Relaxed structures from a DFT study of the (132) twin boundary in C54 TiSi2

They can include metastable forms and reference structures, such as a clean host or a free molecule. Learned potentials proposed many of the starting structures, and made any amorphous part.

One form of the boundary (96 Si and 48 Ti atoms), relaxed in r2SCAN:
144
Lattice="7.4412 -6.315 0 5.332 6.315 0 0 0 25.0859" pbc="T T T"
Ti 4.463 -3.771 0.477
Si 3.03 -1.678 0.479
Si 6.217 -1.675 0.511
Si 4.834 0.445 0.452
Si 8.036 0.426 0.452
Ti 6.596 2.535 0.451
Si 6.76 -3.895 1.612
Si 0.659 0.318 1.636
Si 10.242 0.321 1.624
Si 2.464 2.421 1.578
Ti 4.211 4.527 1.61
Ti 8.489 -1.789 1.665
Si 6.595 4.346 2.426
Si 4.504 -1.954 2.484
Ti 6.256 0.154 2.546
Si 4.773 2.224 2.543
Si 7.997 2.235 2.535
Ti 3.019 0.146 2.602
Ti 4.942 -4.156 3.711
Si 8.522 0.062 3.711
Si 11.695 0.055 3.659
Ti 8.172 -4.16 3.786
Si 6.679 -2.057 3.764
Si 9.878 -2.086 3.854
Si 6.347 1.994 4.421
Ti 2.69 -2.267 4.468
Si 3.253 1.904 4.473
Ti 4.864 4.061 4.486
Si 1.196 -0.256 4.556
Si 4.466 -0.299 4.573
Si 8.532 1.856 5.731
Si 6.309 -4.402 5.811
Si 4.93 -2.307 5.804
Si 8.094 -2.203 5.814
Ti 10.028 -0.256 5.773
Ti 6.604 -0.101 5.869
Si 2.589 -1.245 6.737
Si 1.21 0.85 6.744
Si 4.373 0.955 6.734
Ti 2.884 3.056 6.679
Ti 6.307 2.902 6.775
Si 4.811 5.014 6.817
Si 8.187 -3.457 7.975
Si 4.917 -3.414 7.992
Ti 6.411 -5.425 8.08
Si 6.973 -1.254 8.075
Si 10.068 -1.163 8.127
Ti 8.585 0.903 8.062
Si 6.157 1.072 8.694
Ti 1.221 -0.998 8.837
Ti 4.451 -1.002 8.762
Si 2.958 1.1 8.784
Si 4.801 3.22 8.837
Si 7.974 3.213 8.889
Ti 6.739 -3.012 9.946
Ti 9.977 -3.004 10.002
Si 8.494 -0.933 10.005
Si 11.718 -0.922 10.014
Si 8.225 -5.112 10.065
Si 10.316 1.188 10.122
Si 4.379 -2.839 10.912
Si 3.039 -0.738 10.936
Ti 4.769 1.369 10.883
Ti 7.931 1.369 10.938
Si 6.522 3.479 10.924
Si 6.185 -0.736 10.97
Si 2.497 1.483 12.037
Si 6.751 -4.836 12.069
Si 8.555 -2.712 12.096
Ti 0.743 -0.613 12.071
Ti 10.316 -0.622 12.097
Si 4.316 3.584 12.096
Ti 6.177 -2.535 12.994
Si 4.737 -0.426 12.995
Si 7.939 -0.445 12.995
Si 9.743 1.678 13.022
Ti 8.31 3.771 13.02
Si 6.556 1.675 13.054
Si 10.309 -2.421 14.121
Ti 8.562 -4.527 14.153
Si 2.531 -0.321 14.167
Si 12.115 -0.318 14.179
Ti 4.284 1.789 14.208
Si 6.013 3.895 14.155
Si 6.178 -4.346 14.969
Si 8.269 1.954 15.027
Si 4.776 -2.235 15.078
Si 8 -2.224 15.086
Ti 6.517 -0.154 15.089
Ti 9.755 -0.146 15.145
Si 1.078 -0.055 16.202
Si 4.251 -0.062 16.254
Si 6.094 2.057 16.307
Ti 4.601 4.16 16.329
Ti 7.831 4.156 16.254
Si 2.896 2.086 16.397
Ti 7.909 -4.061 17.029
Si 6.426 -1.994 16.964
Si 9.52 -1.904 17.016
Ti 10.083 2.267 17.011
Si 8.307 0.299 17.116
Si 11.577 0.256 17.099
Si 4.241 -1.856 18.274
Ti 2.745 0.256 18.316
Si 7.843 2.307 18.347
Ti 6.169 0.101 18.412
Si 4.679 2.203 18.357
Si 6.464 4.402 18.354
Ti 9.89 -3.056 19.222
Ti 6.466 -2.902 19.318
Si 8.4 -0.955 19.277
Si 11.564 -0.85 19.287
Si 10.184 1.245 19.28
Si 7.962 -5.014 19.36
Si 7.856 3.414 20.535
Si 4.587 3.457 20.518
Ti 4.188 -0.903 20.605
Si 5.8 1.254 20.618
Ti 6.362 5.425 20.623
Si 2.705 1.163 20.67
Si 6.616 -1.072 21.237
Si 9.815 -1.1 21.327
Ti 8.322 1.002 21.305
Si 4.799 -3.213 21.432
Si 7.972 -3.22 21.38
Ti 11.552 0.998 21.38
Si 4.279 0.933 22.548
Ti 2.796 3.004 22.545
Ti 6.034 3.012 22.489
Si 1.055 0.922 22.557
Si 4.549 5.112 22.608
Si 2.457 -1.188 22.665
Ti 8.004 -1.369 23.426
Si 6.252 -3.479 23.467
Ti 4.842 -1.369 23.481
Si 6.588 0.736 23.513
Si 9.734 0.738 23.479
Si 8.394 2.839 23.455
Si 8.457 -3.584 24.639
Si 10.276 -1.483 24.58
Ti 2.457 0.622 24.64
Ti 12.03 0.613 24.614
Si 4.219 2.712 24.639
Si 6.022 4.836 24.612

One form of the boundary (96 Si and 48 Ti atoms), relaxed in r2SCAN:
144
Lattice="7.4412 -6.315 0 5.332 6.315 0 0 0 25.2652" pbc="T T T"
Ti 2.585 -2.19 0.533
Ti 5.768 -2.185 0.524
Si 4.339 -0.08 0.545
Si 6.153 2.027 0.499
Si 9.359 2.027 0.505
Si 7.533 -0.088 0.55
Si 6.275 -4.426 1.631
Si 8.079 -2.327 1.571
Ti 0.255 -0.217 1.594
Ti 9.842 -0.211 1.611
Si 2.014 1.887 1.61
Si 3.837 4.01 1.561
Si 2.611 -0.362 2.525
Si 5.798 -0.366 2.55
Si 4.011 -2.474 2.624
Ti 7.568 1.747 2.616
Ti 4.35 1.757 2.583
Si 6.107 3.834 2.641
Si 7.712 -4.723 3.706
Ti 6.306 -2.608 3.731
Ti 9.477 -2.596 3.677
Si 11.255 -0.551 3.747
Si 9.904 1.567 3.679
Si 7.991 -0.503 3.758
Si 2.593 1.42 4.511
Si 5.812 1.375 4.538
Ti 3.985 -0.658 4.645
Si 7.73 3.548 4.578
Ti 0.893 -0.722 4.659
Si 4.484 3.518 4.674
Si 9.555 -0.901 5.63
Si 6.318 -0.816 5.707
Ti 6.029 -5.115 5.764
Si 4.536 -2.955 5.791
Ti 8.087 1.294 5.768
Si 7.741 -2.926 5.865
Si 6.686 3.389 6.815
Ti 4.974 1.2 6.916
Ti 1.701 1.294 6.912
Si 3.482 3.36 6.89
Si 5.264 5.499 6.973
Si 3.168 -0.901 7.05
Si 5.539 -2.797 8.006
Ti 7.28 -0.722 8.021
Ti 10.371 -0.658 8.035
Si 6.867 -4.94 8.142
Si 8.784 -2.767 8.102
Si 8.979 1.42 8.169
Si 4.868 -0.551 8.933
Si 1.605 -0.503 8.923
Ti 5.251 3.707 8.949
Ti 3.09 -2.596 9.003
Si 3.517 1.567 9.001
Si 6.658 1.592 8.974
Si 7.162 -2.481 10.04
Ti 5.404 -4.558 10.097
Ti 8.623 -4.568 10.064
Si 10.397 -2.474 10.056
Si 12.185 -0.366 10.131
Si 8.998 -0.362 10.155
Si 5.22 1.889 11.05
Si 4.891 -2.305 11.119
Ti 3.455 -0.211 11.069
Ti 6.642 -0.217 11.086
Si 8.401 1.887 11.07
Si 7.024 3.988 11.109
Ti 8.971 -2.19 12.147
Si 1.146 -0.088 12.13
Si 10.726 -0.08 12.135
Si 7.208 -4.288 12.182
Si 2.973 2.027 12.175
Ti 4.713 4.13 12.156
Si 3.414 -2.027 13.138
Si 6.62 -2.027 13.131
Si 5.24 0.088 13.183
Si 8.434 0.08 13.178
Ti 7.005 2.185 13.156
Ti 10.188 2.19 13.166
Ti 7.186 -6.098 14.227
Si 8.937 -4.01 14.194
Si 10.759 -1.887 14.242
Ti 2.931 0.211 14.244
Si 4.694 2.327 14.204
Si 6.498 4.426 14.263
Ti 8.424 -1.757 15.216
Ti 5.205 -1.747 15.249
Si 6.975 0.366 15.182
Si 10.162 0.362 15.158
Si 6.666 -3.834 15.273
Si 8.762 2.474 15.257
Si 2.87 -1.567 16.312
Ti 3.296 2.596 16.31
Si 5.061 4.723 16.339
Si 4.782 0.503 16.39
Si 1.518 0.551 16.379
Ti 6.467 2.608 16.364
Si 10.18 -1.42 17.144
Si 5.044 -3.548 17.211
Si 6.961 -1.375 17.171
Si 8.289 -3.518 17.307
Ti 8.789 0.658 17.278
Ti 11.88 0.722 17.292
Si 6.455 0.816 18.34
Si 3.219 0.901 18.263
Ti 4.686 -1.294 18.401
Si 8.237 2.955 18.423
Ti 6.744 5.115 18.397
Si 5.032 2.926 18.498
Si 6.087 -3.389 19.448
Si 9.291 -3.36 19.522
Ti 11.073 -1.294 19.545
Ti 7.799 -1.2 19.549
Si 7.509 -5.499 19.606
Si 9.605 0.901 19.683
Si 7.234 2.797 20.639
Ti 2.402 0.658 20.668
Ti 5.494 0.722 20.654
Si 3.989 2.767 20.735
Si 3.794 -1.42 20.802
Si 5.907 4.94 20.775
Ti 7.522 -3.707 21.582
Si 6.115 -1.592 21.607
Si 9.256 -1.567 21.634
Si 11.169 0.503 21.555
Si 7.905 0.551 21.566
Ti 9.683 2.596 21.636
Si 2.376 2.474 22.689
Si 5.612 2.481 22.672
Ti 4.15 4.568 22.697
Ti 7.369 4.558 22.73
Si 0.588 0.366 22.763
Si 3.776 0.362 22.788
Si 5.749 -3.988 23.742
Si 4.373 -1.887 23.703
Si 7.553 -1.889 23.682
Ti 6.131 0.217 23.719
Ti 9.318 0.211 23.702
Si 7.882 2.305 23.752
Ti 8.06 -4.13 24.789
Si 9.8 -2.027 24.808
Si 2.047 0.08 24.768
Si 11.627 0.088 24.763
Ti 3.802 2.19 24.78
Si 5.565 4.288 24.814

One form of the boundary (96 Si and 48 Ti atoms), relaxed in r2SCAN:
144
Lattice="7.4412 -6.315 0 5.332 6.315 0 0 0 25.2653" pbc="T T T"
Si 4.867 -3.245 0.512
Si 3.487 -1.131 0.46
Si 6.693 -1.13 0.467
Ti 5.251 0.968 0.495
Ti 8.434 0.973 0.485
Si 7.005 3.078 0.507
Si 10.745 0.831 1.533
Si 1.171 0.853 1.523
Ti 7.176 -3.369 1.573
Si 8.941 -1.268 1.592
Ti 2.921 2.941 1.556
Si 4.68 5.045 1.571
Ti 1.684 -1.4 2.544
Si 5.277 2.796 2.487
Si 8.464 2.791 2.511
Ti 4.902 -1.41 2.578
Si 3.441 0.676 2.602
Si 6.677 0.684 2.586
Ti 6.811 -5.753 3.639
Si 7.237 -1.59 3.641
Si 5.325 -3.66 3.719
Si 8.589 -3.709 3.708
Si 10.378 -1.565 3.668
Ti 8.972 0.55 3.692
Si 3.146 -1.782 4.5
Si 5.063 0.39 4.54
Si 5.259 4.577 4.472
Si 1.818 0.361 4.635
Ti 3.559 2.436 4.62
Ti 6.65 2.5 4.607
Si 6.889 -4.058 5.592
Ti 8.695 -1.957 5.726
Ti 5.421 -1.864 5.73
Si 8.984 2.342 5.669
Si 7.202 0.203 5.752
Si 10.407 0.232 5.826
Si 4.02 0.232 6.777
Ti 2.308 -1.957 6.877
Si 0.816 0.203 6.851
Si 2.598 2.342 6.934
Ti 4.366 4.451 6.873
Si 5.834 2.257 7.012
Ti 4.613 -3.879 7.983
Ti 7.705 -3.815 7.996
Si 8.205 0.361 7.968
Si 9.532 -1.782 8.104
Si 6.313 -1.738 8.131
Si 11.45 0.39 8.064
Si 3.992 -1.565 8.936
Ti 2.585 0.55 8.911
Si 7.534 2.606 8.895
Si 4.27 2.655 8.884
Ti 5.756 0.562 8.964
Si 6.183 4.725 8.962
Si 7.731 -5.631 10.017
Ti 11.289 -1.41 10.026
Si 9.828 0.676 10.001
Si 6.332 -3.519 10.117
Si 9.519 -3.524 10.092
Ti 8.07 -1.4 10.059
Ti 3.976 -3.374 11.047
Si 2.554 -1.268 11.011
Si 5.735 -1.27 11.032
Ti 6.121 2.946 11.031
Si 4.358 0.831 11.07
Si 7.557 0.853 11.081
Ti 6.305 -5.347 12.109
Si 8.06 -3.237 12.096
Si 9.874 -1.131 12.143
Ti 2.047 0.973 12.118
Si 3.812 3.07 12.092
Si 5.639 5.185 12.136
Si 5.768 -3.078 13.139
Ti 4.339 -0.973 13.118
Ti 7.522 -0.968 13.127
Si 6.08 1.13 13.1
Si 9.286 1.131 13.093
Si 7.907 3.245 13.144
Si 8.093 -5.045 14.204
Ti 9.852 -2.941 14.188
Si 11.603 -0.853 14.155
Si 2.028 -0.831 14.165
Si 3.832 1.268 14.225
Ti 5.597 3.369 14.205
Si 4.309 -2.791 15.144
Si 7.496 -2.796 15.119
Si 6.097 -0.684 15.218
Si 9.332 -0.676 15.235
Ti 7.871 1.41 15.21
Ti 11.09 1.4 15.177
Ti 3.801 -0.55 16.325
Si 2.395 1.565 16.3
Si 5.536 1.59 16.274
Si 4.184 3.709 16.341
Ti 5.962 5.753 16.271
Si 7.448 3.66 16.352
Si 7.514 -4.577 17.105
Si 9.627 1.782 17.132
Ti 6.123 -2.5 17.24
Si 7.71 -0.39 17.172
Ti 9.214 -2.436 17.253
Si 10.955 -0.361 17.268
Si 5.885 4.058 18.224
Si 3.789 -2.342 18.301
Si 5.571 -0.203 18.385
Ti 7.352 1.864 18.362
Ti 4.078 1.957 18.358
Si 2.366 -0.232 18.459
Si 8.753 -0.232 19.409
Ti 8.407 -4.451 19.506
Si 11.957 -0.203 19.484
Ti 10.465 1.957 19.51
Si 6.939 -2.257 19.644
Si 10.176 -2.342 19.567
Si 4.568 -0.361 20.601
Ti 5.068 3.815 20.629
Ti 8.16 3.879 20.616
Si 1.323 -0.39 20.696
Si 3.241 1.782 20.736
Si 6.46 1.738 20.764
Si 8.503 -2.655 21.517
Si 5.239 -2.606 21.528
Ti 10.188 -0.55 21.543
Si 6.59 -4.725 21.595
Ti 7.017 -0.562 21.597
Si 8.781 1.565 21.568
Si 2.946 -0.676 22.634
Ti 1.484 1.41 22.658
Ti 4.703 1.4 22.691
Si 3.254 3.524 22.725
Si 6.442 3.519 22.749
Si 5.042 5.631 22.65
Si 10.219 1.268 23.644
Ti 3.465 -2.941 23.68
Ti 6.652 -2.946 23.663
Si 5.216 -0.853 23.713
Si 8.415 -0.831 23.703
Si 7.039 1.27 23.665
Si 8.961 -3.07 24.724
Si 4.713 3.237 24.729
Ti 6.468 5.347 24.741
Si 7.134 -5.185 24.769
Ti 10.726 -0.973 24.751
Si 2.899 1.131 24.776

One form of the boundary (96 Si and 48 Ti atoms), relaxed in r2SCAN:
144
Lattice="7.4412 -6.315 0 5.332 6.315 0 0 0 25.0369" pbc="T T T"
Ti 7.574 -5.082 0.329
Si 9.313 -2.972 0.332
Si 1.569 -0.875 0.3
Si 11.142 -0.855 0.296
Ti 3.302 1.237 0.337
Si 5.08 3.347 0.37
Ti 5.253 -3.114 1.416
Si 3.803 -1.017 1.443
Si 7.008 -1.006 1.449
Si 5.645 1.096 1.38
Si 8.841 1.091 1.357
Ti 7.4 3.196 1.453
Si 7.609 -3.282 2.349
Si 3.346 3.024 2.311
Si 11.112 0.93 2.446
Si 1.583 0.952 2.379
Ti 5.132 5.173 2.37
Ti 9.355 -1.161 2.473
Si 2.078 -1.288 3.449
Si 5.561 2.91 3.445
Si 5.245 -1.313 3.48
Ti 3.841 0.816 3.516
Ti 7.021 0.821 3.564
Si 8.773 2.921 3.637
Si 7.445 -5.633 4.293
Si 10.981 -1.671 4.294
Si 9.543 0.614 4.285
Ti 9.063 -3.6 4.424
Si 7.546 -1.563 4.364
Ti 5.879 -3.586 4.503
Ti 3.386 -1.548 5.544
Si 6.885 2.79 5.476
Si 5.037 0.406 5.71
Si 3.852 2.661 5.718
Si 1.988 0.55 5.757
Ti 5.516 4.877 5.819
Si 7.253 0.163 6.237
Si 11.274 0.684 6.163
Ti 9.511 -1.211 6.323
Si 7.612 -3 6.394
Ti 9.064 1.937 6.37
Si 5.378 -2.336 6.759
Si 7.44 3.931 7.618
Si 3.667 0.172 7.714
Ti 5.492 2.121 7.655
Ti 2.123 2.304 7.698
Si 0.516 0.247 7.781
Si 3.917 4.145 7.81
Ti 10.857 0.276 8.684
Si 7.282 -3.994 8.768
Ti 7.74 0.295 8.788
Si 6.04 -1.782 8.915
Si 9.12 -1.784 8.855
Si 9.443 2.373 8.854
Ti 5.78 4.635 9.588
Si 2.146 0.434 9.678
Si 5.362 0.413 9.663
Ti 3.609 -1.631 9.784
Si 4.013 2.518 9.77
Si 7.177 2.513 9.803
Si 10.873 -1.541 10.709
Si 7.334 -5.754 10.806
Ti 5.898 -3.625 10.79
Ti 9.106 -3.624 10.77
Si 7.674 -1.53 10.836
Si 9.496 0.589 10.851
Si 2.188 -1.396 11.847
Ti 3.967 0.703 11.804
Si 5.732 2.819 11.801
Si 5.411 -1.382 11.898
Ti 7.154 0.715 11.871
Si 8.929 2.823 11.855
Si 1.631 0.855 12.814
Si 11.204 0.875 12.819
Ti 5.199 5.082 12.847
Si 7.693 -3.347 12.888
Ti 9.471 -1.237 12.855
Si 3.461 2.972 12.851
Si 3.932 -1.091 13.875
Si 7.128 -1.096 13.898
Ti 7.52 3.114 13.934
Ti 5.373 -3.196 13.971
Si 5.765 1.006 13.968
Si 8.97 1.017 13.962
Si 9.427 -3.024 14.83
Ti 7.642 -5.173 14.888
Si 11.191 -0.952 14.898
Si 5.164 3.282 14.868
Si 1.661 -0.93 14.964
Ti 3.418 1.161 14.991
Si 7.212 -2.91 15.964
Ti 8.932 -0.816 16.034
Si 7.528 1.313 15.998
Si 10.695 1.288 15.967
Ti 5.752 -0.821 16.082
Si 4 -2.921 16.155
Si 3.23 -0.614 16.804
Si 1.792 1.671 16.812
Si 5.328 5.633 16.811
Si 5.227 1.563 16.883
Ti 3.71 3.6 16.942
Ti 6.894 3.586 17.022
Si 5.888 -2.79 17.995
Ti 9.387 1.548 18.063
Si 8.921 -2.661 18.236
Si 7.737 -0.406 18.228
Ti 7.257 -4.877 18.338
Si 10.785 -0.55 18.276
Si 1.499 -0.684 18.682
Si 5.521 -0.163 18.755
Ti 3.262 1.211 18.841
Ti 3.709 -1.937 18.888
Si 5.161 3 18.912
Si 7.395 2.336 19.278
Si 5.333 -3.931 20.136
Ti 10.65 -2.304 20.216
Ti 7.282 -2.121 20.173
Si 9.106 -0.172 20.233
Si 8.856 -4.145 20.329
Si 12.257 -0.247 20.3
Ti 1.916 -0.276 21.203
Ti 5.033 -0.295 21.306
Si 5.491 3.994 21.287
Si 3.33 -2.373 21.372
Si 3.653 1.784 21.373
Si 6.733 1.782 21.434
Ti 6.993 -4.635 22.107
Si 7.411 -0.413 22.181
Si 10.628 -0.434 22.197
Si 5.596 -2.513 22.321
Si 8.76 -2.518 22.289
Ti 9.164 1.631 22.303
Si 1.9 1.541 23.228
Ti 3.667 3.624 23.288
Ti 6.875 3.625 23.309
Si 5.44 5.754 23.325
Si 3.277 -0.589 23.37
Si 5.1 1.53 23.354
Si 7.042 -2.819 24.32
Ti 8.806 -0.703 24.323
Si 3.844 -2.823 24.373
Ti 5.62 -0.715 24.389
Si 7.363 1.382 24.416
Si 10.585 1.396 24.365

The cleaved cell (96 Si and 48 Ti atoms), relaxed in r2SCAN:
144
Lattice="7.4412 -6.315 0 5.332 6.315 0 0 0 38.2652" pbc="T T F"
Si 3.161 -0.796 7.143
Ti 1.782 1.332 7.095
Ti 4.814 1.286 7.069
Si 7.072 2.447 7.123
Si 3.502 3.357 7.066
Si 6.849 -4.983 8.002
Ti 10.418 -0.683 8.049
Si 9.05 1.387 8.012
Si 8.691 -2.713 8.069
Ti 7.242 -0.617 8.094
Si 5.647 -2.747 8.161
Si 4.827 -0.533 8.934
Ti 3.125 -2.61 9.029
Si 1.664 -0.484 9.03
Ti 5.291 3.675 8.984
Si 3.488 1.609 9.132
Si 6.639 1.54 9.25
Ti 5.425 -4.552 10.072
Ti 8.618 -4.55 10.112
Si 10.394 -2.468 10.067
Si 7.176 -2.444 10.105
Si 12.203 -0.363 10.058
Si 9.02 -0.343 10.148
Ti 3.46 -0.209 11.149
Si 8.434 1.9 11.106
Si 4.9 -2.299 11.154
Ti 6.677 -0.202 11.164
Si 5.199 1.887 11.185
Si 7.045 4.006 11.156
Si 10.753 -0.059 12.146
Si 7.212 -4.277 12.219
Ti 8.977 -2.166 12.181
Si 1.132 -0.079 12.155
Si 2.945 2.045 12.219
Ti 4.73 4.15 12.195
Ti 4.875 -4.116 13.214
Si 3.433 -2.016 13.184
Si 6.645 -2.028 13.204
Si 8.471 0.094 13.232
Ti 7.024 2.191 13.201
Si 5.258 0.085 13.255
Si 8.942 -3.996 14.242
Si 4.714 2.339 14.249
Ti 7.195 -6.087 14.262
Si 10.771 -1.873 14.273
Ti 2.943 0.224 14.294
Si 6.512 4.439 14.299
Si 6.996 0.38 15.23
Si 10.18 0.374 15.207
Si 6.68 -3.824 15.323
Ti 5.218 -1.735 15.302
Ti 8.441 -1.745 15.271
Si 8.78 2.484 15.304
Ti 3.309 2.607 16.347
Si 2.879 -1.555 16.355
Si 4.8 0.517 16.441
Si 1.53 0.56 16.425
Ti 6.482 2.623 16.408
Si 5.078 4.737 16.371
Si 6.972 -1.361 17.22
Si 10.209 -1.407 17.19
Si 5.054 -3.536 17.26
Ti 8.806 0.668 17.327
Ti 11.895 0.734 17.338
Si 8.305 -3.505 17.352
Si 3.226 0.914 18.307
Ti 1.424 -1.19 18.443
Si 6.47 0.836 18.389
Ti 4.699 -1.281 18.451
Si 5.036 2.949 18.534
Si 8.248 2.966 18.469
Si 6.101 -3.379 19.492
Si 9.303 -3.347 19.572
Ti 11.082 -1.279 19.601
Ti 7.81 -1.189 19.597
Si 7.519 -5.492 19.656
Si 9.614 0.913 19.734
Ti 2.412 0.669 20.716
Ti 5.509 0.734 20.704
Si 7.246 2.808 20.686
Si 4.003 2.778 20.778
Si 5.919 4.948 20.821
Si 3.805 -1.407 20.851
Ti 7.536 -3.693 21.626
Si 11.185 0.518 21.604
Si 7.916 0.563 21.615
Si 6.124 -1.582 21.657
Si 9.266 -1.553 21.684
Ti 9.695 2.61 21.688
Si 2.389 2.486 22.737
Si 5.62 2.494 22.718
Ti 4.162 4.582 22.741
Si 0.603 0.383 22.812
Si 3.782 0.375 22.836
Ti 7.382 4.572 22.777
Si 7.566 -1.881 23.732
Ti 9.329 0.223 23.747
Si 5.762 -3.978 23.796
Si 4.388 -1.873 23.757
Ti 6.136 0.231 23.766
Si 7.89 2.317 23.798
Si 9.809 -2.018 24.85
Si 2.066 0.098 24.825
Si 11.644 0.092 24.799
Ti 3.815 2.201 24.826
Si 5.576 4.292 24.848
Ti 8.074 -4.121 24.851
Ti 2.585 -2.168 25.849
Ti 5.784 -2.169 25.845
Si 6.158 2.036 25.809
Si 9.362 2.048 25.818
Si 4.345 -0.069 25.865
Si 7.536 -0.083 25.857
Si 6.294 -4.411 26.931
Si 8.115 -2.318 26.895
Ti 0.274 -0.214 26.904
Ti 9.847 -0.209 26.895
Si 2.033 1.905 26.947
Si 3.853 4.005 26.869
Si 5.791 -0.365 27.888
Si 2.609 -0.319 27.891
Ti 7.562 1.752 27.918
Si 6.122 3.848 27.929
Si 3.972 -2.452 27.959
Ti 4.359 1.743 27.974
Ti 6.319 -2.604 28.948
Si 11.275 -0.374 28.928
Si 8.053 -0.497 28.961
Si 9.865 1.641 28.965
Si 7.737 -4.677 29.053
Ti 9.548 -2.575 29.073
Ti 0.833 -0.654 29.944
Si 4.686 3.39 29.867
Si 7.695 3.593 29.929
Ti 3.982 -0.657 29.985
Si 5.834 1.285 29.997
Si 2.485 1.404 30.052
Si 6.341 -0.915 30.943
Ti 5.92 -5.001 31.014
Si 4.62 -2.9 31.045
Ti 8.115 1.351 30.993
Si 7.748 -3.133 31.1
Si 11.36 -1.275 31.199
Si 9.023 -0.955 31.158

The cleaved cell (96 Si and 48 Ti atoms, net moment 1.3 μB), relaxed in r2SCAN with forces of up to 0.14 eV/Å left:
144
Lattice="7.4412 -6.315 0 5.332 6.315 0 0 0 38.2652" pbc="T T F"
Si 6.663 3.21 7.094
Si 3.601 3.419 7.136
Ti 1.776 1.287 7.174
Ti 4.827 1.291 7.155
Si 5.376 5.381 7.218
Si 3.168 -0.865 7.267
Si 6.864 -4.92 8.134
Si 8.914 1.404 8.127
Si 5.519 -2.749 8.168
Si 8.74 -2.74 8.172
Ti 7.226 -0.678 8.209
Ti 10.382 -0.656 8.158
Si 4.86 -0.535 9.092
Si 6.665 1.594 9.083
Ti 3.11 -2.617 9.156
Si 1.644 -0.511 9.166
Si 3.487 1.603 9.23
Ti 5.257 3.69 9.244
Ti 5.413 -4.575 10.173
Ti 8.604 -4.568 10.219
Si 7.142 -2.491 10.166
Si 10.343 -2.467 10.179
Si 12.171 -0.356 10.247
Si 8.987 -0.332 10.246
Ti 6.655 -0.232 11.245
Si 5.243 1.886 11.234
Si 8.418 1.892 11.221
Si 4.891 -2.324 11.255
Ti 3.472 -0.218 11.264
Si 7.05 3.994 11.285
Si 7.192 -4.291 12.328
Ti 8.948 -2.178 12.288
Si 1.143 -0.084 12.29
Si 10.725 -0.07 12.268
Si 2.963 2.041 12.323
Ti 4.715 4.136 12.301
Si 3.428 -2.027 13.301
Si 6.619 -2.036 13.304
Si 8.448 0.084 13.33
Ti 7.016 2.183 13.316
Ti 10.19 2.186 13.332
Si 5.254 0.08 13.355
Si 8.931 -4.007 14.342
Ti 7.182 -6.093 14.384
Si 10.758 -1.884 14.382
Ti 2.933 0.216 14.4
Si 4.702 2.329 14.353
Si 6.502 4.429 14.411
Si 6.983 0.373 15.342
Si 10.156 0.361 15.315
Si 6.666 -3.833 15.429
Ti 8.426 -1.755 15.375
Ti 5.209 -1.743 15.414
Si 8.767 2.477 15.421
Si 2.87 -1.561 16.466
Si 4.788 0.51 16.546
Si 1.516 0.553 16.529
Ti 3.297 2.599 16.455
Ti 6.469 2.614 16.525
Si 5.059 4.725 16.478
Si 6.965 -1.372 17.333
Si 10.191 -1.418 17.302
Si 5.048 -3.546 17.377
Ti 8.792 0.659 17.442
Ti 11.884 0.722 17.449
Si 8.293 -3.516 17.463
Si 3.215 0.908 18.416
Si 6.453 0.823 18.498
Ti 6.739 5.119 18.55
Ti 4.685 -1.286 18.554
Si 5.024 2.94 18.645
Si 8.236 2.959 18.581
Si 6.078 -3.375 19.62
Si 9.29 -3.356 19.685
Ti 11.072 -1.286 19.711
Ti 7.794 -1.196 19.715
Si 7.507 -5.492 19.767
Si 9.602 0.908 19.849
Ti 2.406 0.659 20.823
Ti 5.498 0.722 20.816
Si 7.239 2.799 20.802
Si 3.993 2.769 20.888
Si 5.911 4.943 20.932
Si 3.805 -1.418 20.963
Ti 7.523 -3.701 21.741
Si 11.174 0.51 21.719
Si 7.902 0.553 21.736
Si 6.114 -1.59 21.787
Si 9.256 -1.561 21.799
Ti 9.684 2.599 21.81
Si 2.38 2.477 22.844
Si 5.611 2.482 22.836
Si 0.596 0.373 22.923
Ti 4.154 4.572 22.851
Ti 7.372 4.56 22.89
Si 3.769 0.361 22.95
Si 5.757 -3.986 23.912
Si 4.371 -1.884 23.884
Si 7.556 -1.886 23.855
Ti 6.128 0.222 23.881
Ti 9.319 0.216 23.865
Si 7.876 2.308 23.923
Ti 8.071 -4.132 24.949
Si 2.061 0.084 24.935
Si 11.64 0.08 24.91
Ti 3.804 2.186 24.933
Si 9.814 -2.027 24.965
Si 5.564 4.279 24.961
Si 6.137 2.024 25.937
Si 9.35 2.041 25.942
Ti 5.77 -2.179 25.964
Si 4.338 -0.07 25.997
Si 7.53 -0.084 25.975
Ti 7.894 4.137 25.977
Si 6.298 -4.429 27.031
Si 8.104 -2.321 26.98
Ti 9.858 -0.218 27.002
Si 2.031 1.892 27.045
Si 3.836 3.991 27.01
Ti 5.6 6.083 27.021
Si 5.785 -0.356 28.018
Si 2.601 -0.332 28.019
Ti 7.549 1.747 28.046
Si 3.956 -2.467 28.086
Ti 4.358 1.74 28.092
Si 6.087 3.824 28.099
Ti 6.312 -2.625 29.021
Si 9.873 1.603 29.035
Ti 9.497 -2.617 29.109
Si 8.031 -0.511 29.1
Si 7.72 -4.721 29.182
Si 11.246 -0.535 29.173
Ti 0.839 -0.678 30.057
Ti 3.996 -0.656 30.108
Si 2.528 1.404 30.138
Si 5.81 1.395 30.132
Si 4.465 3.566 30.097
Si 7.686 3.575 30.093
Si 6.431 -0.934 31.047
Si 9.554 -0.865 30.998
Si 4.656 -2.896 31.129
Ti 8.163 1.287 31.091
Ti 11.214 1.291 31.11
Si 7.717 -3.105 31.171
